Relaxed crystal structures

Li10PbSi2O10 (C2/m), relaxed in r2SCAN:
{"group": "C2/m", "cell": {"a": 29.725, "b": 6.039, "c": 5.116, "beta": 99.46}, "sites": [["Li", "4i", 0.0078, 0, 0.7603], ["Li", "4i", 0.1761, 0, 0.4297], ["Li", "4i", 0.2298, 0, 0.1357], ["Li", "4i", 0.3679, 0, 0.5137], ["Li", "8j", 0.0641, 0.214, 0.2298], ["Li", "8j", 0.1318, 0.28, 0.0375], ["Li", "8j", 0.1949, 0.2586, 0.793], ["Pb", "4i", 0.461, 0, 0.2118], ["Si", "4i", 0.1005, 0, 0.6955], ["Si", "4i", 0.2807, 0, 0.6882], ["O", "4g", 0, 0.2501, 0], ["O", "4i", 0.0506, 0, 0.5031], ["O", "4i", 0.0946, 0, 0.01], ["O", "4i", 0.2277, 0, 0.739], ["O", "4i", 0.2856, 0, 0.3762], ["O", "4i", 0.4082, 0, 0.8566], ["O", "8j", 0.1298, 0.2186, 0.6437], ["O", "8j", 0.1937, 0.2741, 0.1756]]}

Li8PbO6 (R-3), relaxed in r2SCAN:
{"group": "R-3", "cell": {"a": 5.521, "c": 15.626}, "sites": [["Pb", "3a", 0, 0, 0], ["O", "18f", 0.3106, -0.0144, 0.084], ["Li", "6c", 0, 0, 0.3493], ["Li", "18f", 0.3715, 0.3513, 0.1213]]}

Li2PbSiO4 (I-42m), relaxed in r2SCAN:
{"group": "I-42m", "cell": {"a": 5.163, "c": 6.887}, "sites": [["Li", "4d", 0, 0.5, 0.25], ["Pb", "2b", 0, 0, 0.5], ["Si", "2a", 0, 0, 0], ["O", "8i", 0.1816, 0.1816, 0.1411]]}

Li2PbO3 (C2/c), relaxed in r2SCAN:
{"group": "C2/c", "cell": {"a": 5.398, "b": 9.28, "c": 5.464, "beta": 110.57}, "sites": [["Pb", "4e", 0, 0.0895, 0.25], ["Li", "4e", 0, 0.4194, 0.25], ["Li", "4e", 0, 0.7425, 0.25], ["O", "4d", 0.25, 0.25, 0.5], ["O", "8f", 0.2573, 0.5795, 0.4903]]}

PbSiO4 (I41/amd), relaxed in r2SCAN:
{"group": "I4_1/amd", "origin": 2, "cell": {"a": 6.726, "c": 6.159}, "sites": [["Pb", "4a", 0, 0.75, 0.125], ["Si", "4b", 0, 0.25, 0.375], ["O", "16h", 0, 0.0693, 0.1975]]}

Li4Pb2Si3O12 (R-3c), relaxed in r2SCAN:
{"group": "R-3c", "cell": {"a": 9.34, "c": 20.182}, "sites": [["Li", "6b", 0, 0, 0], ["Li", "18e", 0.5843, 0, 0.25], ["Pb", "12c", 0, 0, 0.1462], ["Si", "18e", 0.3084, 0, 0.25], ["O", "36f", 0.2099, -0.0053, 0.1829], ["O", "36f", 0.1713, 0.1749, 0.0744]]}
